Relaxed structures from a DFT study of Bi on Ge's site at the coherent twin boundary on (111) in Ge (Fd-3m)

They can include metastable forms, forms that only their symmetry keeps from distorting, and reference structures, such as a clean host or a free molecule. Many lattices were held, and may come from another functional. Learned potentials proposed many of the starting structures, and made any amorphous part.

A periodic cell with the fault and a point defect at one site (1 Bi and 239 Ge atoms), relaxed in r2SCAN:
240
Lattice="12.0491 -6.9566 0 0 13.9131 0 0 0 32.8123" pbc="T T T"
Ge 10.019 -3.466 2.412
Ge 4.027 -0.007 2.438
Ge 8.034 0.002 2.437
Ge 12.045 0.001 2.437
Ge 2.008 3.491 2.438
Ge 6.045 3.49 2.412
Ge 10.041 3.475 2.437
Ge 12.037 6.949 2.438
Ge 4.018 6.956 2.437
Ge 8.03 6.959 2.437
Ge 2.008 10.409 2.411
Ge 6.022 10.431 2.437
Ge 12.028 -4.627 3.206
Ge 4.036 2.33 3.206
Ge 2.008 12.73 3.206
Ge 6.032 -1.165 3.257
Ge 10.039 -1.158 3.258
Ge 8.035 2.319 3.258
Ge 12.047 2.317 3.258
Ge 2.007 5.806 3.257
Ge 6.025 5.799 3.258
Ge 10.032 5.792 3.257
Ge 4.016 9.272 3.258
Ge 8.03 9.275 3.258
Ge 11.853 -4.524 5.645
Ge 4.211 2.431 5.645
Ge 2.008 12.527 5.645
Ge 6.027 -1.162 5.713
Ge 10.016 -1.139 5.716
Ge 8.061 2.329 5.716
Ge 12.044 2.288 5.716
Ge 2.008 5.8 5.713
Ge 6.047 5.816 5.715
Ge 10.037 5.795 5.713
Ge 4.021 9.244 5.716
Ge 8.003 9.286 5.716
Ge 8.031 -2.318 6.55
Ge 8.034 4.639 6.55
Ge 2.007 8.113 6.55
Ge 12.026 -2.264 6.555
Bi 2.007 1.159 6.55
Ge 6.083 1.151 6.555
Ge 10.04 1.16 6.551
Ge 12.013 4.591 6.555
Ge 4.038 4.691 6.555
Ge 6.024 8.115 6.551
Ge 9.982 8.108 6.555
Ge 4.052 11.547 6.556
Ge 8.036 -2.321 9.029
Ge 12.047 -2.311 9.035
Ge 6.033 1.156 9.035
Ge 10.041 1.16 9.031
Ge 4.018 4.646 9.035
Ge 8.03 4.636 9.029
Ge 12.043 4.632 9.035
Ge 2.008 8.119 9.029
Ge 6.025 8.115 9.031
Ge 10.033 8.113 9.035
Ge 4.023 11.588 9.035
Ge 2.009 1.159 9.27
Ge 8.028 -4.636 9.856
Ge 12.01 -4.615 9.892
Ge 6.029 -1.163 9.855
Ge 10.037 -1.156 9.856
Ge 4.056 2.341 9.892
Ge 8.037 2.321 9.856
Ge 2.008 5.802 9.854
Ge 6.028 5.799 9.856
Ge 10.036 5.794 9.854
Ge -0.001 9.271 9.856
Ge 4.017 9.27 9.856
Ge 2.008 12.708 9.892
Ge 8.033 -4.637 12.313
Ge 12.035 -4.629 12.343
Ge 6.027 -1.161 12.312
Ge 10.041 -1.159 12.313
Ge 4.032 2.327 12.343
Ge 8.035 2.319 12.313
Ge 2.009 5.799 12.312
Ge 6.026 5.798 12.313
Ge 10.04 5.796 12.312
Ge 0 9.274 12.313
Ge 4.017 9.274 12.313
Ge 2.009 12.737 12.343
Ge 6.025 -3.479 13.129
Ge 10.029 -3.471 13.146
Ge 4.021 -0.003 13.131
Ge 8.034 0.001 13.129
Ge 2.009 3.483 13.132
Ge 6.039 3.486 13.146
Ge 10.042 3.477 13.129
Ge 0 6.956 13.129
Ge 4.018 6.956 13.128
Ge 8.033 6.958 13.128
Ge 12.046 6.954 13.132
Ge 2.009 10.419 13.146
Ge 6.026 -3.478 15.587
Ge 10.037 -3.475 15.6
Ge 0 -0.001 15.59
Ge 4.019 -0.001 15.59
Ge 8.034 0 15.588
Ge 2.01 3.48 15.59
Ge 6.031 3.481 15.6
Ge 10.042 3.479 15.588
Ge 0.001 6.957 15.587
Ge 4.017 6.957 15.587
Ge 8.034 6.957 15.587
Ge 2.009 10.429 15.6
Ge 10.041 -5.797 16.406
Ge 4.019 -2.32 16.406
Ge 8.03 -2.317 16.41
Ge 2.01 1.16 16.403
Ge 6.027 1.159 16.405
Ge 10.042 1.16 16.404
Ge 0.001 4.639 16.406
Ge 4.018 4.639 16.405
Ge 8.038 4.64 16.41
Ge 2.009 8.111 16.41
Ge 6.026 8.116 16.403
Ge 0 11.593 16.406
Ge 10.042 -5.798 18.863
Ge 4.018 -2.318 18.863
Ge 8.032 -2.318 18.867
Ge 2.009 1.16 18.861
Ge 6.026 1.159 18.863
Ge 10.042 1.16 18.862
Ge 0.002 4.638 18.863
Ge 4.017 4.638 18.863
Ge 8.036 4.639 18.866
Ge 2.009 8.114 18.866
Ge 6.026 8.116 18.862
Ge 0 11.595 18.863
Ge 8.034 -4.638 19.677
Ge 2.01 -1.159 19.676
Ge 6.025 -1.159 19.681
Ge 10.042 -1.159 19.677
Ge 0.001 2.319 19.676
Ge 4.018 2.319 19.676
Ge 8.034 2.319 19.677
Ge 2.01 5.797 19.681
Ge 6.025 5.798 19.677
Ge 10.043 5.798 19.681
Ge 0.001 9.276 19.677
Ge 4.018 9.276 19.677
Ge 8.034 -4.638 22.132
Ge 2.009 -1.159 22.131
Ge 6.025 -1.159 22.135
Ge 10.042 -1.16 22.132
Ge 0.001 2.319 22.13
Ge 4.017 2.319 22.13
Ge 8.033 2.319 22.132
Ge 2.009 5.797 22.135
Ge 6.025 5.797 22.132
Ge 10.042 5.797 22.135
Ge 0.001 9.276 22.132
Ge 4.017 9.276 22.132
Ge 6.026 -3.479 22.948
Ge 10.043 -3.479 22.948
Ge 0.002 0.001 22.948
Ge 4.016 0.001 22.949
Ge 8.035 0 22.949
Ge 2.009 3.477 22.948
Ge 6.025 3.478 22.948
Ge 10.041 3.478 22.949
Ge 0.001 6.958 22.949
Ge 4.018 6.958 22.949
Ge 8.032 6.957 22.949
Ge 2.009 10.436 22.949
Ge 6.025 -3.479 25.426
Ge 10.042 -3.479 25.427
Ge 0.001 0.001 25.425
Ge 4.016 0.001 25.425
Ge 8.034 0 25.426
Ge 2.008 3.477 25.425
Ge 6.024 3.478 25.426
Ge 10.041 3.478 25.427
Ge 0 6.958 25.426
Ge 4.017 6.958 25.426
Ge 8.032 6.957 25.426
Ge 2.008 10.436 25.427
Ge 8.034 -4.638 26.244
Ge 2.008 -1.158 26.244
Ge 6.024 -1.159 26.239
Ge 10.042 -1.16 26.244
Ge 0.001 2.318 26.244
Ge 4.016 2.319 26.244
Ge 8.032 2.318 26.244
Ge 2.009 5.796 26.239
Ge 6.024 5.797 26.244
Ge 10.042 5.798 26.239
Ge 0 9.276 26.244
Ge 4.017 9.276 26.244
Ge 8.032 -4.638 28.699
Ge 2.008 -1.159 28.7
Ge 6.023 -1.158 28.693
Ge 10.041 -1.159 28.699
Ge 0 2.319 28.7
Ge 4.016 2.319 28.7
Ge 8.033 2.319 28.699
Ge 2.008 5.795 28.693
Ge 6.024 5.797 28.699
Ge 10.042 5.798 28.693
Ge 0 9.275 28.699
Ge 4.016 9.275 28.699
Ge 10.041 -5.798 29.513
Ge 4.017 -2.318 29.513
Ge 8.029 -2.317 29.508
Ge 2.008 1.159 29.516
Ge 6.024 1.159 29.513
Ge 10.041 1.159 29.515
Ge 0.001 4.638 29.513
Ge 4.015 4.638 29.513
Ge 8.036 4.64 29.508
Ge 2.008 8.112 29.508
Ge 6.025 8.116 29.515
Ge -0.001 11.595 29.513
Ge 4.016 -2.32 31.971
Ge 8.024 -2.314 31.964
Ge 12.048 -2.318 31.971
Ge 2.008 1.159 31.976
Ge 6.026 1.159 31.971
Ge 10.04 1.159 31.973
Ge 4.016 4.639 31.971
Ge 8.04 4.642 31.964
Ge 12.048 4.636 31.971
Ge 2.008 8.107 31.964
Ge 6.024 8.116 31.973
Ge 10.039 8.116 31.971
Ge 6.023 -3.478 32.79
Ge 10.031 -3.473 32.771
Ge 4.017 -0.001 32.789
Ge 8.032 0.001 32.79
Ge 2.007 3.479 32.789
Ge 6.033 3.484 32.771
Ge 10.041 3.478 32.79
Ge -0.001 6.955 32.79
Ge 4.016 6.955 32.79
Ge 8.033 6.957 32.79
Ge 12.047 6.956 32.789
Ge 2.007 10.424 32.77

A periodic cell with the fault and a point defect at one site (1 Bi and 239 Ge atoms), relaxed in r2SCAN:
240
Lattice="12.0491 -6.9566 0 0 13.9131 0 0 0 32.8123" pbc="T T T"
Ge 10.038 -3.477 2.438
Ge 4.016 -0.047 2.401
Ge 8.041 -0.005 2.438
Ge 12.046 0.002 2.437
Ge 1.967 3.502 2.401
Ge 6.064 3.501 2.401
Ge 10.043 3.479 2.438
Ge 4.016 6.966 2.437
Ge 8.035 6.959 2.437
Ge 12.04 6.951 2.438
Ge 2.007 10.431 2.438
Ge 6.025 10.431 2.438
Ge 4.016 2.318 3.022
Ge 8.033 -4.638 3.261
Ge 12.041 -4.646 3.257
Ge 6.035 -1.163 3.257
Ge 10.046 -1.163 3.265
Ge 8.041 2.31 3.257
Ge 2.011 5.808 3.256
Ge 6.022 5.808 3.256
Ge 10.035 5.794 3.266
Ge -0.001 9.276 3.261
Ge 4.016 9.281 3.265
Ge 1.997 12.75 3.257
Ge 8.033 -4.638 5.718
Ge 11.992 -4.626 5.716
Ge 6.043 -1.215 5.716
Ge 10.043 -1.16 5.723
Bi 4.017 2.319 5.722
Ge 8.09 2.329 5.716
Ge 1.97 5.841 5.715
Ge 6.062 5.841 5.715
Ge 10.039 5.796 5.724
Ge 0 9.276 5.718
Ge 4.016 9.276 5.723
Ge 1.99 12.698 5.716
Ge 8.054 -2.338 6.553
Ge 12.046 -2.317 6.562
Ge 1.811 1.045 6.628
Ge 6.222 1.045 6.628
Ge 10.069 1.152 6.553
Ge 8.036 4.639 6.562
Ge 12.029 4.619 6.553
Ge 4.016 4.866 6.628
Ge 2.002 8.144 6.553
Ge 6.031 8.144 6.553
Ge 10.014 8.108 6.553
Ge 4.017 11.59 6.563
Ge 4.017 -2.319 9.043
Ge 8.037 -2.322 9.032
Ge 10.046 1.158 9.032
Ge 0 4.638 9.043
Ge 8.032 4.638 9.042
Ge 12.045 4.635 9.032
Ge 2.007 8.122 9.032
Ge 6.025 8.121 9.032
Ge 10.037 8.114 9.032
Ge 1.98 1.142 9.085
Ge 6.054 1.142 9.084
Ge 4.016 4.671 9.085
Ge 4.017 2.319 9.828
Ge 8.033 -4.638 9.856
Ge 12.03 -4.632 9.873
Ge 6.03 -1.179 9.874
Ge 10.04 -1.158 9.856
Ge 8.052 2.324 9.873
Ge 1.994 5.811 9.873
Ge 6.039 5.811 9.873
Ge 10.041 5.798 9.855
Ge 0 9.276 9.856
Ge 4.016 9.274 9.856
Ge 2.004 12.734 9.874
Ge 8.033 -4.638 12.312
Ge 12.042 -4.635 12.325
Ge 6.026 -1.167 12.326
Ge 10.042 -1.159 12.313
Ge 4.016 2.319 12.296
Ge 8.041 2.321 12.325
Ge 2.002 5.802 12.325
Ge 6.031 5.802 12.325
Ge 10.041 5.797 12.313
Ge 0 9.276 12.313
Ge 4.017 9.276 12.313
Ge 2.007 12.746 12.325
Ge 10.036 -3.475 13.135
Ge 4.017 0 13.125
Ge 8.035 -0.001 13.131
Ge 12.044 0.004 13.135
Ge 2.009 3.478 13.124
Ge 6.024 3.478 13.123
Ge 10.046 3.481 13.135
Ge 4.016 6.959 13.13
Ge 8.038 6.96 13.135
Ge 12.047 6.956 13.131
Ge 2.008 10.429 13.136
Ge 6.025 10.428 13.136
Ge 6.025 -3.48 15.591
Ge 10.04 -3.477 15.591
Ge 0 0 15.589
Ge 4.017 0.003 15.584
Ge 8.034 0 15.589
Ge 2.011 3.477 15.584
Ge 6.023 3.477 15.583
Ge 10.043 3.479 15.591
Ge -0.001 6.958 15.591
Ge 4.017 6.958 15.588
Ge 8.035 6.958 15.591
Ge 2.008 10.433 15.591
Ge 10.042 -5.796 16.407
Ge 4.017 -2.317 16.401
Ge 8.033 -2.318 16.406
Ge 2.008 1.16 16.403
Ge 6.026 1.16 16.403
Ge 10.041 1.16 16.406
Ge 0.002 4.637 16.401
Ge 4.017 4.638 16.402
Ge 8.032 4.637 16.401
Ge 2.009 8.116 16.406
Ge 6.025 8.115 16.406
Ge 0.001 11.595 16.407
Ge 10.042 -5.797 18.863
Ge 4.017 -2.317 18.859
Ge 8.033 -2.318 18.863
Ge 2.009 1.16 18.861
Ge 6.025 1.16 18.861
Ge 10.041 1.16 18.863
Ge 0.002 4.637 18.859
Ge 4.017 4.637 18.86
Ge 8.032 4.637 18.859
Ge 2.009 8.116 18.863
Ge 6.025 8.116 18.863
Ge 0.001 11.595 18.863
Ge 8.033 -4.637 19.676
Ge 2.009 -1.159 19.676
Ge 6.025 -1.159 19.676
Ge 10.043 -1.16 19.675
Ge 0.001 2.32 19.676
Ge 4.017 2.319 19.677
Ge 8.033 2.32 19.676
Ge 2.009 5.797 19.676
Ge 6.025 5.797 19.676
Ge 10.04 5.797 19.675
Ge 0.001 9.276 19.676
Ge 4.017 9.277 19.675
Ge 8.033 -4.637 22.13
Ge 2.01 -1.158 22.131
Ge 6.024 -1.158 22.13
Ge 10.042 -1.16 22.13
Ge 0.002 2.32 22.13
Ge 4.017 2.319 22.132
Ge 8.032 2.319 22.13
Ge 2.009 5.796 22.13
Ge 6.025 5.796 22.13
Ge 10.04 5.797 22.13
Ge 0 9.276 22.131
Ge 4.017 9.277 22.13
Ge 6.025 -3.477 22.947
Ge 10.042 -3.478 22.947
Ge 0 0 22.944
Ge 4.017 0.001 22.95
Ge 8.034 0 22.944
Ge 2.009 3.479 22.949
Ge 6.025 3.479 22.949
Ge 10.041 3.478 22.947
Ge 0.001 6.957 22.946
Ge 4.017 6.957 22.944
Ge 8.032 6.957 22.947
Ge 2.008 10.436 22.947
Ge 6.025 -3.477 25.425
Ge 10.041 -3.479 25.425
Ge 0 0 25.422
Ge 4.017 0 25.428
Ge 8.032 0 25.421
Ge 2.009 3.479 25.427
Ge 6.025 3.478 25.427
Ge 10.041 3.478 25.425
Ge 0.001 6.957 25.424
Ge 4.016 6.957 25.421
Ge 8.032 6.957 25.425
Ge 2.008 10.436 25.425
Ge 8.033 -4.637 26.242
Ge 2.007 -1.158 26.242
Ge 6.026 -1.159 26.242
Ge 10.04 -1.158 26.238
Ge 0 2.318 26.242
Ge 4.017 2.319 26.246
Ge 8.033 2.318 26.242
Ge 2.009 5.798 26.241
Ge 6.024 5.798 26.241
Ge 10.042 5.798 26.238
Ge 0 9.276 26.242
Ge 4.016 9.274 26.238
Ge 8.033 -4.638 28.698
Ge 12.048 -4.638 28.696
Ge 6.025 -1.16 28.697
Ge 10.036 -1.157 28.691
Ge 4.016 2.319 28.701
Ge 8.034 2.319 28.696
Ge 2.008 5.799 28.696
Ge 6.025 5.799 28.696
Ge 10.045 5.8 28.692
Ge 0 9.276 28.698
Ge 4.016 9.27 28.692
Ge 2.007 12.753 28.697
Ge 10.041 -5.797 29.513
Ge 8.033 -2.319 29.514
Ge 12.044 -2.316 29.501
Ge 2.006 1.159 29.513
Ge 6.026 1.159 29.512
Ge 10.041 1.16 29.513
Ge 4.016 4.64 29.512
Ge 8.038 4.641 29.501
Ge 2.008 8.116 29.513
Ge 6.025 8.116 29.513
Ge 0 11.594 29.514
Ge 4.016 11.588 29.501
Ge 10.04 -5.796 31.973
Ge 8.032 -2.32 31.973
Ge 12.035 -2.311 31.955
Ge 2.004 1.157 31.971
Ge 6.028 1.157 31.971
Ge 10.041 1.161 31.973
Ge 4.016 4.641 31.971
Ge 8.046 4.645 31.955
Ge 2.006 8.116 31.973
Ge 6.026 8.116 31.973
Ge 0 11.593 31.973
Ge 4.016 11.578 31.955
Ge 10.04 -3.478 32.79
Ge 4.016 -0.018 32.76
Ge 8.035 -0.002 32.79
Ge 12.048 0.001 32.79
Ge 1.992 3.487 32.76
Ge 6.04 3.487 32.76
Ge 10.042 3.479 32.79
Ge 4.016 6.959 32.789
Ge 8.033 6.957 32.79
Ge 12.046 6.955 32.79
Ge 2.008 10.434 32.79
Ge 6.024 10.433 32.79

A periodic cell with the fault and a point defect at one site (1 Bi and 239 Ge atoms), relaxed in r2SCAN:
240
Lattice="12.0491 -6.9566 0 0 13.9131 0 0 0 32.8123" pbc="T T T"
Ge 10.013 -3.468 2.44
Ge 4.016 -0.224 2.367
Ge 8.038 -0.003 2.435
Ge 12.027 0.019 2.44
Ge 10.068 3.488 2.44
Ge 1.815 3.59 2.367
Ge 6.218 3.591 2.366
Ge 4.016 6.962 2.436
Ge 8.055 6.975 2.44
Ge 12.045 6.954 2.436
Ge 2.003 10.406 2.44
Ge 6.03 10.406 2.44
Ge 8.033 -4.638 3.272
Ge 11.992 -4.648 3.277
Ge 6.062 -1.204 3.277
Ge 10.04 -1.159 3.273
Bi 4.017 2.319 3.265
Ge 8.09 2.308 3.277
Ge 10.042 5.798 3.273
Ge 1.989 5.852 3.278
Ge 6.044 5.852 3.277
Ge 0 9.276 3.272
Ge 4.016 9.275 3.273
Ge 1.971 12.709 3.278
Ge 8.033 -4.638 5.73
Ge 12.042 -4.628 5.736
Ge 6.021 -1.17 5.736
Ge 10.037 -1.157 5.73
Ge 8.041 2.328 5.736
Ge 1.997 5.8 5.737
Ge 6.036 5.8 5.736
Ge 10.046 5.8 5.73
Ge 0 9.276 5.73
Ge 4.016 9.271 5.73
Ge 2.012 12.743 5.736
Ge 4.017 2.319 5.96
Ge 8.035 -2.321 6.556
Ge 12.042 -2.314 6.561
Ge 1.968 1.137 6.592
Ge 6.065 1.136 6.592
Ge 10.044 1.159 6.556
Ge 8.041 4.642 6.561
Ge 12.048 4.636 6.556
Ge 4.016 4.685 6.592
Ge 2.007 8.12 6.556
Ge 6.026 8.119 6.556
Ge 10.038 8.116 6.556
Ge 4.017 11.586 6.561
Ge 4.017 -2.317 9.041
Ge 8.035 -2.319 9.036
Ge 10.043 1.158 9.035
Ge 0.002 4.638 9.041
Ge 8.032 4.638 9.04
Ge 12.047 4.637 9.035
Ge 2.009 8.119 9.036
Ge 6.025 8.119 9.035
Ge 10.04 8.115 9.035
Ge 1.993 1.151 9.066
Ge 6.04 1.151 9.066
Ge 4.017 4.656 9.066
Ge 4.017 2.32 9.85
Ge 8.034 -4.637 9.853
Ge 12.039 -4.635 9.866
Ge 6.029 -1.169 9.866
Ge 10.041 -1.159 9.855
Ge 8.044 2.321 9.866
Ge 2.002 5.806 9.866
Ge 6.032 5.806 9.866
Ge 10.041 5.797 9.855
Ge 0 9.276 9.853
Ge 4.017 9.276 9.855
Ge 2.005 12.744 9.866
Ge 8.033 -4.638 12.31
Ge 12.046 -4.636 12.319
Ge 6.025 -1.164 12.319
Ge 10.041 -1.159 12.311
Ge 4.016 2.319 12.308
Ge 8.037 2.321 12.318
Ge 2.005 5.8 12.319
Ge 6.028 5.8 12.318
Ge 10.041 5.797 12.311
Ge 0 9.276 12.31
Ge 4.017 9.276 12.311
Ge 2.008 12.75 12.318
Ge 10.038 -3.477 13.13
Ge -0.001 0 13.127
Ge 4.017 0 13.126
Ge 8.034 0 13.128
Ge 12.046 0.003 13.13
Ge 2.008 3.479 13.127
Ge 6.025 3.479 13.126
Ge 10.044 3.48 13.13
Ge 4.017 6.958 13.128
Ge 8.036 6.959 13.13
Ge 2.008 10.431 13.13
Ge 6.026 10.431 13.13
Ge 10.04 -3.478 15.587
Ge 0 0 15.585
Ge 4.017 0.001 15.584
Ge 8.033 0 15.585
Ge 2.009 3.478 15.584
Ge 6.024 3.478 15.583
Ge 10.042 3.479 15.586
Ge -0.001 6.958 15.586
Ge 4.016 6.957 15.586
Ge 8.034 6.957 15.586
Ge 2.008 10.434 15.587
Ge 6.025 10.433 15.586
Ge 10.042 -5.797 16.402
Ge 4.017 -2.319 16.399
Ge 8.032 -2.319 16.402
Ge 2.008 1.159 16.401
Ge 6.025 1.159 16.401
Ge 10.04 1.16 16.402
Ge 0 4.638 16.399
Ge 4.016 4.638 16.401
Ge 8.033 4.638 16.399
Ge 2.008 8.116 16.402
Ge 6.025 8.115 16.402
Ge 0.001 11.595 16.402
Ge 10.042 -5.797 18.859
Ge 4.017 -2.319 18.856
Ge 8.033 -2.319 18.859
Ge 2.009 1.159 18.858
Ge 6.025 1.159 18.858
Ge 10.041 1.159 18.859
Ge 0.001 4.637 18.857
Ge 4.017 4.637 18.858
Ge 8.033 4.638 18.856
Ge 2.008 8.115 18.859
Ge 6.025 8.115 18.859
Ge 0 11.595 18.859
Ge 8.033 -4.638 19.673
Ge 2.009 -1.16 19.672
Ge 6.024 -1.16 19.672
Ge 10.042 -1.16 19.672
Ge 0.001 2.319 19.672
Ge 4.017 2.319 19.673
Ge 8.033 2.319 19.672
Ge 2.008 5.796 19.672
Ge 6.025 5.796 19.672
Ge 10.041 5.797 19.673
Ge 0 9.275 19.673
Ge 4.017 9.276 19.672
Ge 8.033 -4.638 22.127
Ge 2.01 -1.159 22.126
Ge 6.024 -1.159 22.126
Ge 10.042 -1.16 22.127
Ge 0.001 2.319 22.126
Ge 4.017 2.318 22.128
Ge 8.032 2.319 22.126
Ge 2.008 5.795 22.127
Ge 6.025 5.796 22.126
Ge 10.04 5.796 22.127
Ge 0 9.275 22.127
Ge 4.016 9.276 22.127
Ge 6.025 -3.478 22.943
Ge 10.041 -3.479 22.944
Ge 0.001 0 22.939
Ge 4.017 0 22.945
Ge 8.033 0 22.939
Ge 2.009 3.478 22.945
Ge 6.025 3.478 22.945
Ge 10.041 3.478 22.944
Ge 0.001 6.956 22.944
Ge 4.017 6.956 22.939
Ge 8.032 6.956 22.944
Ge 2.008 10.435 22.944
Ge 6.025 -3.479 25.422
Ge 10.041 -3.479 25.422
Ge 0.002 0.001 25.416
Ge 4.017 0 25.423
Ge 8.031 0.001 25.415
Ge 2.009 3.478 25.424
Ge 6.025 3.478 25.424
Ge 10.041 3.478 25.422
Ge 0.001 6.956 25.422
Ge 4.017 6.954 25.416
Ge 8.033 6.956 25.422
Ge 2.008 10.434 25.422
Ge 8.033 -4.638 26.239
Ge 2.008 -1.159 26.237
Ge 6.026 -1.159 26.237
Ge 10.038 -1.158 26.232
Ge 0 2.317 26.238
Ge 4.017 2.318 26.242
Ge 8.033 2.317 26.238
Ge 2.01 5.797 26.238
Ge 6.024 5.797 26.238
Ge 10.044 5.799 26.233
Ge 0 9.275 26.239
Ge 4.017 9.271 26.232
Ge 8.033 -4.638 28.695
Ge 12.048 -4.637 28.693
Ge 6.025 -1.161 28.693
Ge 10.033 -1.155 28.685
Ge 4.017 2.319 28.698
Ge 8.034 2.319 28.693
Ge 2.007 5.798 28.693
Ge 6.026 5.798 28.693
Ge 10.049 5.802 28.685
Ge 0 9.275 28.695
Ge 4.016 9.266 28.685
Ge 2.008 12.752 28.693
Ge 10.042 -5.796 29.511
Ge 8.032 -2.319 29.51
Ge 12.039 -2.313 29.491
Ge 2.007 1.158 29.51
Ge 6.026 1.158 29.509
Ge 10.041 1.16 29.51
Ge 4.016 4.639 29.51
Ge 8.042 4.643 29.491
Ge 2.008 8.115 29.511
Ge 6.025 8.115 29.51
Ge 0.001 11.594 29.51
Ge 4.016 11.583 29.491
Ge 12.027 -2.306 31.945
Ge 8.055 4.65 31.944
Ge 4.017 11.569 31.945
Ge 10.039 -5.795 31.97
Ge 8.032 -2.322 31.97
Ge 1.997 1.153 31.971
Ge 6.036 1.153 31.97
Ge 10.043 1.162 31.97
Ge 4.016 4.651 31.971
Ge 2.005 8.117 31.97
Ge 6.028 8.116 31.97
Ge 0.001 11.591 31.97
Ge 4.017 -0.024 32.739
Ge 1.987 3.49 32.739
Ge 6.045 3.49 32.738
Ge 10.039 -3.478 32.792
Ge 8.041 -0.005 32.789
Ge 12.048 0.002 32.792
Ge 10.043 3.479 32.791
Ge 4.016 6.966 32.79
Ge 8.034 6.958 32.791
Ge 12.041 6.952 32.79
Ge 2.007 10.433 32.791
Ge 6.025 10.432 32.791
